Relaxed structures from a DFT study of an O vacancy holding one H in amorphous Ga2O3

They can include metastable forms and reference structures, such as a clean host or a free molecule. Learned potentials proposed many of the starting structures, and made any amorphous part.

A periodic cell (Ga72HO107, charge -1), relaxed in HSE06:
180
Lattice="12.9476 0 0 0 12.9476 0 0 0 12.9476" pbc="T T T"
Ga 2.094 1.051 0.062
O 10.436 0.509 0.335
O 12.094 5.989 0.254
O 2.588 7.024 0.317
Ga 1.971 8.744 0.293
Ga 9.134 4.87 0.422
Ga 12.197 10.145 0.439
O 5.961 11.505 0.447
Ga 6.344 5.972 0.499
O 4.254 9.556 0.529
O 0.352 0.907 0.715
Ga 6.199 9.6 0.888
Ga 6.896 2.58 0.98
O 0.129 3.612 1.024
O 10.35 3.624 1.019
O 3.585 3.877 1.05
O 7.441 4.54 0.982
O 8.165 9.683 0.981
O 5.455 1.251 1.218
Ga 3.28 11.026 1.151
O 9.409 6.431 1.398
O 6.722 7.558 1.424
Ga 10.03 1.888 1.49
Ga 3.514 5.729 1.467
Ga 11.199 6.913 1.558
O 10.506 8.651 1.652
O 2.594 1.527 1.811
O 1.974 9.855 1.805
Ga 8.537 8.027 1.863
Ga 5.601 12.548 1.933
Ga 4.227 2.455 2.077
O 8.327 1.848 2.208
O 12.019 10.77 2.196
Ga 0.204 1.922 2.261
Ga 0.417 4.803 2.384
O 5.956 3.211 2.549
O 5.164 5.943 2.46
O 3.887 12.058 2.571
O 2.124 5.511 2.705
O 11.343 1.569 2.773
O 5.913 9.618 2.764
O 12.203 6.211 2.928
Ga 5.357 7.8 3.053
Ga 10.64 9.829 3.096
O 6.909 12.217 3.191
O 0.868 0.408 3.336
O 3.533 7.828 3.263
Ga 6.255 4.757 3.423
Ga 2.757 0.453 3.464
Ga 0.048 11.73 3.468
Ga 7.828 0.816 3.593
O 0.4 3.309 3.572
O 8.206 8.441 3.679
Ga 2.428 9.308 3.688
O 9.209 10.856 3.722
O 4.023 1.831 3.839
Ga 7.332 10.31 3.819
O 7.756 5.534 4.209
O 1.452 10.825 4.244
Ga 2.351 6.455 4.309
O 1.292 7.988 4.3
O 11.324 8.6 4.253
Ga 10.79 1.965 4.475
O 10.172 3.652 4.458
Ga 12.626 7.195 4.505
O 9.4 0.702 4.648
O 11.621 11.872 4.704
O 6.95 1.738 4.946
O 5.31 4.323 4.926
O 5.769 7.42 4.878
Ga 5.248 2.507 5.024
Ga 7.717 7.277 5.048
O 0.696 5.618 5.111
Ga 0.426 3.797 5.313
Ga 9.125 4.798 5.275
O 3.522 9.842 5.276
Ga 9.754 11.744 5.311
O 2.716 0.102 5.391
O 6.545 10.146 5.51
O 9.572 6.706 5.696
O 3.238 5.816 5.794
O 12.029 1.558 5.87
Ga 10.566 8.315 5.928
Ga 2.36 11.245 5.873
Ga 5.07 6.01 6.091
Ga 4.985 9.141 6.196
O 8.036 12.317 6.158
Ga 8.213 1.197 6.304
O 1.901 3.216 6.274
O 12.135 7.428 6.335
O 9.924 9.967 6.275
Ga 12.186 12.673 6.294
Ga 2.623 1.528 6.581
O 4.43 2.009 6.631
O 12.089 4.096 6.631
O 0.673 11.727 6.835
O 7.537 7.531 6.891
O 9.589 2.184 7.035
O 8.525 4.705 7.029
H 5.995 5.359 7.12
Ga 6.779 11.333 7.054
O 10.565 12.309 7.11
Ga 2.54 4.784 7.238
Ga 12.363 5.862 7.269
O 4.563 7.623 7.27
Ga 11.337 2.614 7.422
O 7.206 2.006 7.66
Ga 9.08 6.412 7.726
O 3.003 11.121 7.711
O 5.543 10.052 7.791
Ga 5.525 1.496 8.02
Ga 9.941 10.79 7.954
O 5.62 12.604 7.987
O 1.044 5.635 8.106
Ga 7.666 8.861 8.137
O 1.8 0.939 8.152
Ga 8.537 3.271 8.265
O 10.885 5.982 8.316
O 9.495 8.277 8.325
O 8.103 10.642 8.29
Ga 1.597 12.046 8.444
O 12.081 1.66 8.838
Ga 4.499 11.336 8.831
Ga 5.043 7.284 8.985
O 10.246 3.51 9.12
Ga 3.943 4.178 9.171
O 4.574 2.345 9.376
O 5.435 5.501 9.427
O 6.664 8.052 9.44
O 10.931 10.259 9.426
O 1.618 3.374 9.538
O 8.653 5.963 9.514
Ga 0.856 1.769 9.607
O 7.421 3.481 9.813
O 0.667 11.3 9.811
Ga 0.937 5 9.905
Ga 10.307 8.568 9.953
O 3.226 12.439 10.001
Ga 10.674 1.96 10.121
Ga 10.515 5.326 10.059
Ga 7.108 5.229 10.192
O 8.929 1.306 10.326
O 4.083 7.791 10.533
O 5.181 10.816 10.541
Ga 4.116 0.997 10.639
O 11.323 7.313 10.669
Ga 11.889 11.261 10.696
O 12.288 4.888 10.785
O 5.951 0.588 10.887
O 3.374 4.681 10.915
O 1.396 6.521 10.916
O 11.088 12.907 10.863
Ga 7.151 2.13 11.058
Ga 7.303 7.949 11.142
O 8.879 8.833 11.128
O 0.973 0.766 11.166
Ga 1.793 11.544 11.333
Ga 4.377 9.408 11.53
O 11.641 2.417 11.64
Ga 3.226 6.465 11.551
Ga 6.331 11.867 11.604
O 2.476 9.76 11.685
O 8.204 11.72 11.733
O 9.955 4.788 11.758
O 7.218 6.236 11.771
Ga 12.733 6.968 11.771
Ga 9.221 0.353 11.899
O 3.348 1.976 11.963
O 6.21 9.035 12.056
Ga 12.183 0.711 12.247
O 5.964 3.203 12.163
O 10.806 10.351 12.192
Ga 4.206 3.686 12.263
O 0.093 11.392 12.275
Ga 9.02 10.182 12.396
O 7.989 1.684 12.643
Ga 11.715 4.073 12.584
O 4.663 5.802 12.789
O 2.762 12.242 12.811
O 0.121 8.536 12.944

A periodic cell (Ga72HO107, charge +1), relaxed in r2SCAN:
180
Lattice="12.9476 0 0 0 12.9476 0 0 0 12.9476" pbc="T T T"
O 0.164 8.543 0.002
Ga 2.115 1.049 0.051
O 12.065 5.97 0.215
O 2.554 7.002 0.288
Ga 2.028 8.753 0.288
O 10.456 0.427 0.351
Ga 12.253 10.165 0.445
O 5.966 11.563 0.417
Ga 9.095 4.812 0.472
O 4.264 9.567 0.521
Ga 6.335 5.942 0.599
O 0.377 0.854 0.732
Ga 6.969 2.523 0.919
Ga 6.21 9.666 0.881
O 0.124 3.579 0.969
O 10.339 3.586 1.033
O 3.72 3.894 1.035
O 8.165 9.687 0.99
O 7.378 4.453 1.122
Ga 3.31 11.062 1.153
O 5.508 1.398 1.361
O 9.358 6.403 1.386
Ga 10.028 1.83 1.476
Ga 3.515 5.753 1.463
Ga 11.159 6.886 1.527
O 6.709 7.548 1.479
O 10.478 8.626 1.65
O 2.616 1.539 1.796
O 1.981 9.895 1.778
Ga 8.536 8.029 1.88
Ga 5.628 12.605 1.914
O 8.309 1.897 2.213
Ga 4.183 2.532 2.193
O 12.033 10.749 2.203
Ga 0.194 1.89 2.257
Ga 0.365 4.782 2.324
O 5.164 5.916 2.546
O 3.921 12.115 2.56
O 2.101 5.445 2.651
O 5.911 9.677 2.748
O 11.332 1.54 2.772
O 12.163 6.188 2.899
Ga 5.352 7.85 2.986
O 5.831 3.211 3.088
Ga 10.633 9.821 3.087
O 3.516 7.81 3.171
O 6.927 12.256 3.174
O 0.869 0.412 3.366
Ga 2.751 0.472 3.478
O 0.362 3.303 3.529
Ga 0.052 11.724 3.474
Ga 7.815 0.867 3.618
Ga 6.305 4.861 3.58
Ga 2.413 9.294 3.638
O 8.213 8.484 3.689
O 9.227 10.888 3.694
Ga 7.358 10.366 3.782
O 3.817 1.983 3.958
O 7.838 5.635 4.214
Ga 2.237 6.426 4.219
O 1.234 7.975 4.183
O 1.456 10.802 4.238
O 11.275 8.593 4.272
O 10.15 3.68 4.439
Ga 10.775 1.986 4.467
Ga 12.562 7.197 4.476
O 9.4 0.713 4.642
O 11.631 11.873 4.715
O 5.755 7.541 4.849
Ga 5.291 2.62 4.945
O 6.947 1.721 5.019
O 0.631 5.605 5.093
Ga 7.785 7.347 5.078
O 3.518 9.769 5.25
Ga 0.365 3.756 5.276
Ga 9.139 4.81 5.324
Ga 9.772 11.758 5.294
O 2.782 0.042 5.387
O 5.599 4.55 5.361
O 6.578 10.173 5.479
O 3.155 5.796 5.696
O 9.599 6.73 5.774
O 12.043 1.59 5.854
Ga 4.931 6.177 5.904
Ga 2.368 11.201 5.862
Ga 10.602 8.362 6.003
Ga 5.046 9.144 6.09
O 1.855 3.188 6.235
O 8.07 12.291 6.165
Ga 8.224 1.165 6.33
O 12.181 7.469 6.345
O 9.914 10.006 6.297
Ga 12.205 12.699 6.29
Ga 2.669 1.522 6.499
O 4.461 2.087 6.584
O 12.049 4.103 6.602
O 0.693 11.749 6.822
O 7.462 7.483 6.917
O 9.589 2.219 6.987
Ga 6.792 11.311 7.039
O 8.436 4.722 7.069
O 10.582 12.37 7.13
Ga 2.519 4.747 7.152
Ga 12.362 5.863 7.214
O 4.659 7.457 7.234
Ga 11.34 2.616 7.42
O 7.228 1.913 7.741
O 2.995 11.047 7.695
Ga 9.125 6.398 7.752
O 5.545 9.94 7.752
O 5.585 12.537 7.921
Ga 5.505 1.44 7.953
Ga 9.94 10.861 7.97
O 1.868 0.961 8.135
O 1.034 5.572 8.079
Ga 7.701 8.861 8.127
Ga 8.543 3.228 8.254
H 6.174 5.256 8.307
O 10.912 5.944 8.31
O 9.522 8.253 8.294
O 8.097 10.648 8.311
Ga 1.626 12.048 8.426
O 12.125 1.686 8.839
Ga 4.498 11.253 8.79
Ga 5.138 7.35 8.984
O 10.239 3.482 9.117
Ga 3.506 3.807 9.178
O 5.804 5.544 9.157
O 4.482 2.19 9.334
O 10.923 10.246 9.42
O 6.718 8.123 9.486
Ga 0.889 1.723 9.595
O 8.731 6.01 9.58
O 1.676 3.368 9.691
O 7.44 3.446 9.81
O 0.678 11.303 9.792
Ga 0.844 5.01 9.866
Ga 10.349 8.533 9.936
O 3.217 12.353 9.986
Ga 10.691 1.937 10.122
Ga 10.534 5.307 10.073
O 8.945 1.243 10.297
Ga 7.327 5.147 10.366
O 4.144 7.723 10.503
O 5.217 10.765 10.495
O 11.418 7.287 10.623
Ga 4.134 0.878 10.651
Ga 11.917 11.23 10.678
O 3.669 4.679 10.839
O 12.241 4.766 10.754
O 11.108 12.88 10.848
O 5.983 0.534 10.855
O 1.415 6.428 10.93
Ga 7.226 2.031 11.01
O 1.008 0.782 11.176
Ga 7.35 7.929 11.184
O 8.96 8.745 11.18
Ga 1.835 11.505 11.306
Ga 3.254 6.413 11.54
Ga 4.409 9.38 11.516
O 2.509 9.71 11.632
Ga 6.388 11.808 11.552
O 11.606 2.361 11.674
O 8.25 11.641 11.688
O 9.858 4.739 11.758
Ga 12.781 7.016 11.812
Ga 9.286 0.262 11.868
O 7.212 6.212 11.851
O 3.417 1.946 11.95
O 6.084 3.182 12.142
O 6.237 9.028 12.072
Ga 4.309 3.615 12.245
O 10.858 10.334 12.194
Ga 12.206 0.66 12.262
O 0.138 11.401 12.264
Ga 9.078 10.132 12.415
O 8.022 1.565 12.628
Ga 11.692 4.027 12.58
O 4.677 5.882 12.832
O 2.813 12.243 12.773

A periodic cell (Ga72HO107, charge +1), relaxed in HSE06:
180
Lattice="12.9476 0 0 0 12.9476 0 0 0 12.9476" pbc="T T T"
O 0.177 8.54 0.003
Ga 2.121 1.046 0.053
O 12.052 5.984 0.212
O 10.463 0.45 0.342
O 2.614 7.016 0.287
Ga 2.035 8.748 0.289
Ga 12.263 10.161 0.441
O 5.983 11.57 0.417
Ga 9.095 4.814 0.468
O 4.277 9.589 0.515
Ga 6.342 5.938 0.583
O 0.38 0.887 0.714
Ga 6.974 2.515 0.906
Ga 6.215 9.674 0.875
O 0.105 3.595 0.98
O 10.329 3.584 1.02
O 3.712 3.874 1.046
O 8.164 9.668 0.976
O 7.377 4.445 1.092
Ga 3.308 11.063 1.151
O 5.529 1.396 1.39
O 9.35 6.397 1.392
Ga 10.023 1.835 1.474
Ga 3.523 5.727 1.459
Ga 11.148 6.877 1.535
O 6.703 7.531 1.48
O 10.465 8.611 1.665
O 2.635 1.52 1.793
O 2 9.883 1.781
Ga 8.525 8.021 1.883
Ga 5.633 12.598 1.918
O 8.306 1.885 2.208
Ga 4.192 2.518 2.199
O 12.036 10.732 2.201
Ga 0.178 1.89 2.255
Ga 0.368 4.781 2.339
O 2.098 5.463 2.641
O 5.147 5.921 2.552
O 3.925 12.113 2.553
O 5.924 9.666 2.74
O 11.322 1.556 2.774
O 12.161 6.184 2.898
Ga 5.35 7.85 2.988
O 5.817 3.226 3.109
Ga 10.635 9.811 3.087
O 3.52 7.82 3.206
O 6.932 12.251 3.175
O 0.867 0.397 3.333
Ga 2.747 0.469 3.47
O 0.371 3.296 3.53
Ga 0.05 11.715 3.472
Ga 7.813 0.863 3.618
Ga 6.273 4.874 3.603
O 8.204 8.476 3.69
Ga 2.41 9.297 3.651
O 9.227 10.869 3.707
Ga 7.355 10.36 3.788
O 3.824 1.966 3.957
O 7.819 5.63 4.227
Ga 2.247 6.438 4.211
O 1.233 7.975 4.183
O 1.454 10.803 4.24
O 11.281 8.586 4.269
Ga 10.765 1.98 4.47
O 10.144 3.672 4.47
Ga 12.569 7.19 4.471
O 9.394 0.708 4.643
O 11.629 11.871 4.708
Ga 5.29 2.615 4.945
O 5.755 7.54 4.85
O 6.944 1.714 5.018
O 0.641 5.602 5.073
Ga 7.777 7.345 5.079
Ga 0.378 3.763 5.272
Ga 9.127 4.815 5.324
O 3.511 9.781 5.262
Ga 9.77 11.75 5.299
O 2.755 0.051 5.382
O 5.577 4.559 5.377
O 6.569 10.177 5.482
O 3.147 5.815 5.704
O 9.593 6.729 5.771
O 12.028 1.576 5.853
Ga 4.919 6.193 5.907
Ga 2.361 11.21 5.865
Ga 10.607 8.351 5.99
Ga 5.037 9.16 6.099
O 1.862 3.191 6.232
O 8.071 12.291 6.171
Ga 8.22 1.164 6.331
O 12.175 7.447 6.334
O 9.931 9.993 6.3
Ga 12.199 12.687 6.283
Ga 2.666 1.523 6.502
O 4.459 2.073 6.58
O 12.069 4.094 6.605
O 0.689 11.751 6.825
O 7.474 7.487 6.916
O 9.585 2.208 7.001
Ga 6.794 11.31 7.044
O 8.441 4.722 7.069
O 10.583 12.35 7.12
Ga 2.512 4.755 7.15
Ga 12.36 5.856 7.22
O 4.667 7.47 7.237
Ga 11.338 2.61 7.406
O 7.222 1.924 7.734
Ga 9.13 6.397 7.749
O 2.997 11.069 7.696
O 5.536 9.957 7.753
O 5.595 12.541 7.928
Ga 5.504 1.44 7.95
Ga 9.947 10.847 7.967
O 1.857 0.961 8.135
O 1.031 5.577 8.083
Ga 7.718 8.852 8.13
Ga 8.54 3.231 8.254
H 6.156 5.259 8.299
O 10.912 5.941 8.307
O 9.53 8.251 8.302
O 8.105 10.636 8.296
Ga 1.623 12.049 8.427
O 12.115 1.703 8.839
Ga 4.5 11.265 8.794
Ga 5.141 7.36 8.985
O 10.229 3.491 9.116
O 5.807 5.556 9.149
Ga 3.497 3.798 9.183
O 4.475 2.184 9.326
O 10.925 10.254 9.427
O 6.722 8.127 9.483
Ga 0.879 1.729 9.589
O 8.736 6.01 9.573
O 1.665 3.373 9.681
O 7.443 3.451 9.817
O 0.683 11.306 9.795
Ga 0.849 5.018 9.872
Ga 10.355 8.541 9.939
O 3.224 12.355 9.993
Ga 10.686 1.956 10.117
Ga 10.535 5.304 10.07
O 8.953 1.25 10.301
Ga 7.329 5.157 10.347
O 4.15 7.72 10.506
O 5.22 10.77 10.501
O 11.432 7.303 10.614
Ga 4.137 0.882 10.653
Ga 11.923 11.238 10.685
O 3.658 4.669 10.838
O 12.243 4.785 10.755
O 5.984 0.535 10.855
O 1.42 6.423 10.948
O 11.116 12.884 10.857
Ga 7.226 2.031 11.011
O 0.996 0.793 11.166
Ga 7.354 7.938 11.181
O 8.96 8.754 11.174
Ga 1.838 11.494 11.306
Ga 3.265 6.407 11.536
Ga 4.413 9.385 11.518
O 2.519 9.707 11.639
Ga 6.394 11.815 11.553
O 11.601 2.382 11.662
O 8.256 11.646 11.696
O 9.867 4.758 11.762
O 7.207 6.218 11.833
Ga 12.777 7.017 11.81
Ga 9.296 0.267 11.865
O 3.415 1.944 11.95
O 6.072 3.153 12.146
O 6.233 9.017 12.074
Ga 12.21 0.694 12.247
O 10.862 10.332 12.203
Ga 4.309 3.62 12.254
O 0.146 11.384 12.258
Ga 9.083 10.133 12.413
O 8.027 1.565 12.621
Ga 11.687 4.042 12.582
O 4.687 5.818 12.822
O 2.8 12.239 12.774

A periodic cell (Ga72HO107, charge +1), relaxed in r2SCAN:
180
Lattice="12.9476 0 0 0 12.9476 0 0 0 12.9476" pbc="T T T"
O 0.167 8.56 0.019
Ga 2.127 1.073 0.074
O 12.077 5.984 0.252
O 2.629 7.051 0.311
Ga 2.029 8.787 0.291
O 10.445 0.456 0.362
Ga 9.088 4.82 0.447
O 5.966 11.576 0.425
Ga 6.344 5.951 0.549
O 4.259 9.597 0.521
Ga 12.235 10.168 0.459
O 0.385 0.888 0.731
Ga 6.95 2.54 0.943
Ga 6.203 9.671 0.871
O 0.124 3.596 0.996
O 10.335 3.604 1.04
O 8.159 9.687 0.97
O 3.661 3.904 1.069
O 7.376 4.465 1.103
Ga 3.308 11.084 1.163
O 5.49 1.396 1.351
O 9.353 6.409 1.373
Ga 10.03 1.857 1.498
Ga 3.511 5.765 1.491
O 6.702 7.546 1.455
Ga 11.152 6.878 1.565
O 10.482 8.624 1.672
O 2.627 1.547 1.811
O 1.985 9.912 1.793
Ga 8.532 8.035 1.861
Ga 5.629 12.611 1.925
O 8.307 1.902 2.22
Ga 4.188 2.545 2.203
O 12.031 10.754 2.216
Ga 0.204 1.907 2.272
Ga 0.369 4.794 2.357
O 5.16 5.924 2.528
O 3.924 12.124 2.578
O 2.093 5.484 2.679
O 5.918 9.675 2.742
O 11.345 1.552 2.778
O 12.158 6.189 2.941
O 5.852 3.218 3.05
Ga 5.36 7.852 2.992
Ga 10.639 9.815 3.108
O 3.526 7.819 3.191
O 6.933 12.256 3.175
O 0.88 0.416 3.367
Ga 2.761 0.481 3.495
Ga 0.062 11.726 3.48
Ga 7.828 0.861 3.621
O 0.398 3.309 3.56
Ga 6.316 4.871 3.555
O 8.217 8.489 3.67
Ga 2.425 9.3 3.652
O 9.233 10.89 3.701
Ga 7.363 10.363 3.783
O 3.833 1.997 3.97
O 7.857 5.638 4.189
O 1.257 7.983 4.232
O 1.474 10.815 4.245
Ga 2.264 6.434 4.27
O 11.305 8.608 4.302
O 10.194 3.691 4.425
Ga 10.795 1.99 4.478
Ga 12.582 7.204 4.508
O 9.415 0.718 4.642
O 11.643 11.881 4.72
O 5.773 7.525 4.846
Ga 5.311 2.631 4.947
O 6.956 1.723 5.014
O 0.655 5.615 5.136
Ga 7.8 7.35 5.061
Ga 0.404 3.767 5.308
O 5.614 4.544 5.327
Ga 9.17 4.821 5.296
O 3.534 9.779 5.264
Ga 9.784 11.76 5.299
O 2.791 0.057 5.406
O 6.584 10.175 5.48
O 3.192 5.782 5.734
O 9.618 6.742 5.753
O 12.062 1.59 5.864
Ga 4.981 6.164 5.945
Ga 2.387 11.207 5.868
Ga 10.616 8.364 6.029
Ga 5.058 9.142 6.11
O 8.081 12.298 6.166
Ga 8.241 1.173 6.326
O 1.882 3.199 6.302
O 9.929 10.014 6.299
Ga 12.215 12.697 6.299
O 12.198 7.466 6.38
Ga 2.695 1.53 6.527
O 4.481 2.101 6.597
O 12.073 4.101 6.624
O 0.705 11.739 6.826
O 7.48 7.493 6.896
O 9.598 2.235 6.973
O 8.489 4.726 7.033
Ga 6.803 11.32 7.04
O 10.589 12.375 7.135
Ga 2.585 4.729 7.216
Ga 12.382 5.855 7.244
O 4.68 7.477 7.237
Ga 11.334 2.62 7.417
O 7.258 1.929 7.731
Ga 9.118 6.404 7.735
O 3.02 11.057 7.708
O 5.567 9.966 7.763
O 5.605 12.568 7.928
Ga 5.54 1.471 7.964
Ga 9.937 10.865 7.972
O 1.847 0.961 8.142
O 1.059 5.494 8.128
Ga 7.673 8.858 8.129
Ga 8.542 3.264 8.244
O 10.921 5.964 8.324
O 9.516 8.261 8.284
O 8.099 10.644 8.315
Ga 1.638 12.03 8.426
O 12.085 1.657 8.832
Ga 4.518 11.296 8.806
Ga 5.113 7.277 9
O 10.248 3.49 9.113
Ga 4.134 4.211 9.092
O 5.586 5.469 9.238
O 4.601 2.347 9.337
O 10.928 10.257 9.421
O 8.701 5.989 9.544
O 6.712 8.041 9.467
Ga 0.812 1.605 9.586
O 7.45 3.472 9.81
O 0.679 11.32 9.8
O 1.547 3.288 9.924
Ga 0.865 5.065 9.923
Ga 10.331 8.548 9.927
O 3.248 12.441 9.976
Ga 10.674 1.957 10.14
Ga 10.512 5.309 10.071
Ga 7.186 5.208 10.22
O 8.937 1.268 10.314
O 4.108 7.762 10.504
O 5.219 10.793 10.505
Ga 4.137 1.003 10.616
H 2.147 3.164 10.687
O 11.379 7.311 10.653
Ga 11.906 11.236 10.691
O 3.48 4.68 10.838
O 12.244 4.814 10.768
O 5.962 0.586 10.867
O 11.099 12.888 10.866
Ga 7.213 2.084 11.019
O 1.394 6.498 10.968
O 8.922 8.788 11.141
O 1.002 0.72 11.181
Ga 7.335 7.928 11.18
Ga 1.817 11.576 11.323
Ga 3.241 6.46 11.547
Ga 4.391 9.412 11.511
O 2.497 9.768 11.645
Ga 6.362 11.86 11.564
O 11.64 2.372 11.668
O 8.228 11.677 11.696
O 9.909 4.743 11.768
O 7.221 6.198 11.81
Ga 12.738 7.044 11.836
Ga 9.264 0.294 11.886
O 3.307 2.063 11.882
O 6.032 3.185 12.15
O 6.209 9.014 12.066
O 10.843 10.333 12.199
Ga 12.186 0.657 12.289
Ga 4.297 3.724 12.278
O 0.117 11.413 12.283
Ga 9.056 10.155 12.394
O 8.007 1.61 12.634
Ga 11.691 4.045 12.588
O 4.678 5.785 12.783
O 2.825 12.282 12.787

A periodic cell (Ga72HO107, charge +1), relaxed in HSE06:
180
Lattice="12.9476 0 0 0 12.9476 0 0 0 12.9476" pbc="T T T"
O 0.178 8.566 0.02
Ga 2.135 1.072 0.078
O 12.062 6.001 0.244
O 2.659 7.059 0.313
Ga 2.035 8.784 0.294
O 10.452 0.472 0.35
Ga 9.088 4.821 0.447
O 5.978 11.581 0.424
Ga 6.351 5.948 0.535
O 4.271 9.613 0.514
Ga 12.242 10.172 0.453
O 0.389 0.926 0.712
Ga 6.959 2.531 0.923
Ga 6.208 9.675 0.865
O 0.105 3.614 1.007
O 10.325 3.599 1.026
O 8.158 9.67 0.958
O 3.67 3.893 1.076
O 7.373 4.455 1.073
Ga 3.31 11.085 1.159
O 5.515 1.399 1.38
O 9.345 6.401 1.383
Ga 10.025 1.857 1.491
Ga 3.519 5.75 1.489
O 6.698 7.53 1.456
Ga 11.141 6.869 1.57
O 10.467 8.608 1.686
O 2.65 1.535 1.806
O 2.006 9.904 1.796
Ga 8.522 8.027 1.867
Ga 5.636 12.606 1.927
O 8.305 1.887 2.212
Ga 4.201 2.538 2.211
O 12.034 10.739 2.214
Ga 0.187 1.91 2.268
Ga 0.376 4.795 2.37
O 5.146 5.932 2.542
O 3.929 12.125 2.568
O 2.096 5.495 2.673
O 5.93 9.664 2.735
O 11.335 1.567 2.777
O 12.161 6.187 2.936
Ga 5.358 7.851 2.998
O 5.839 3.232 3.079
Ga 10.64 9.805 3.107
O 3.529 7.828 3.221
O 6.939 12.251 3.175
O 0.88 0.403 3.33
Ga 2.759 0.482 3.486
Ga 0.061 11.719 3.477
Ga 7.825 0.859 3.62
O 0.405 3.303 3.56
Ga 6.285 4.884 3.585
O 8.206 8.48 3.673
Ga 2.422 9.303 3.664
O 9.233 10.87 3.714
Ga 7.359 10.357 3.789
O 3.838 1.984 3.969
O 7.838 5.633 4.204
O 1.257 7.984 4.231
O 1.47 10.816 4.248
Ga 2.275 6.445 4.262
O 11.311 8.6 4.297
Ga 10.785 1.984 4.479
O 10.187 3.682 4.454
Ga 12.59 7.198 4.502
O 9.408 0.712 4.641
O 11.641 11.878 4.712
Ga 5.31 2.627 4.948
O 5.773 7.522 4.851
O 6.953 1.714 5.013
O 0.665 5.612 5.112
Ga 7.792 7.346 5.065
Ga 0.418 3.775 5.303
O 5.592 4.551 5.349
Ga 9.158 4.825 5.296
O 3.526 9.791 5.275
Ga 9.781 11.751 5.303
O 2.763 0.067 5.399
O 6.574 10.178 5.483
O 3.183 5.803 5.743
O 9.611 6.74 5.752
O 12.047 1.575 5.861
Ga 2.379 11.218 5.87
Ga 4.969 6.177 5.953
Ga 10.621 8.351 6.014
Ga 5.048 9.158 6.122
O 8.083 12.296 6.173
Ga 8.238 1.171 6.325
O 1.889 3.204 6.299
O 9.946 9.999 6.302
Ga 12.208 12.685 6.292
O 12.192 7.443 6.367
Ga 2.692 1.532 6.528
O 4.479 2.086 6.593
O 12.094 4.092 6.627
O 0.701 11.744 6.829
O 7.491 7.494 6.897
O 9.596 2.223 6.987
O 8.494 4.724 7.034
Ga 6.803 11.319 7.045
O 10.59 12.354 7.125
Ga 2.578 4.739 7.213
O 4.687 7.49 7.243
Ga 12.377 5.847 7.251
Ga 11.335 2.611 7.402
O 7.254 1.937 7.722
Ga 9.121 6.401 7.734
O 3.02 11.08 7.708
O 5.556 9.984 7.763
O 5.615 12.573 7.935
Ga 5.542 1.472 7.959
Ga 9.943 10.849 7.968
O 1.839 0.963 8.143
O 1.055 5.5 8.132
Ga 7.69 8.847 8.133
Ga 8.54 3.264 8.243
O 10.917 5.958 8.323
O 9.52 8.256 8.296
O 8.105 10.63 8.3
Ga 1.634 12.034 8.428
O 12.082 1.679 8.833
Ga 4.519 11.308 8.807
Ga 5.113 7.282 9.005
O 10.236 3.496 9.114
Ga 4.133 4.21 9.101
O 5.579 5.474 9.239
O 4.601 2.344 9.33
O 10.927 10.262 9.427
O 8.7 5.983 9.537
O 6.712 8.045 9.465
Ga 0.809 1.617 9.582
O 7.448 3.472 9.812
O 0.684 11.319 9.802
O 1.543 3.298 9.926
Ga 0.86 5.074 9.926
Ga 10.337 8.553 9.931
O 3.254 12.446 9.98
Ga 10.671 1.972 10.134
Ga 10.508 5.298 10.066
Ga 7.185 5.212 10.206
O 8.946 1.271 10.315
O 4.11 7.76 10.51
O 5.217 10.799 10.51
Ga 4.143 1.005 10.614
O 11.405 7.331 10.637
H 2.152 3.177 10.676
Ga 11.91 11.244 10.693
O 3.485 4.674 10.848
O 12.24 4.822 10.765
O 5.964 0.584 10.867
O 11.104 12.89 10.868
Ga 7.215 2.08 11.014
O 1.397 6.489 10.984
O 8.925 8.787 11.142
O 0.991 0.725 11.168
Ga 7.336 7.934 11.176
Ga 1.816 11.572 11.323
Ga 4.394 9.415 11.512
Ga 3.248 6.456 11.551
Ga 6.367 11.862 11.563
O 11.633 2.388 11.659
O 2.504 9.77 11.655
O 8.233 11.678 11.703
O 9.913 4.762 11.772
O 7.21 6.203 11.792
Ga 12.738 7.053 11.838
Ga 9.273 0.293 11.878
O 3.304 2.057 11.878
O 6.209 9.011 12.065
O 6.021 3.158 12.151
O 10.846 10.333 12.205
Ga 12.191 0.682 12.273
Ga 4.296 3.713 12.284
O 0.119 11.411 12.278
Ga 9.059 10.153 12.392
O 8.014 1.609 12.623
Ga 11.686 4.058 12.588
O 4.682 5.764 12.79
O 2.811 12.278 12.789
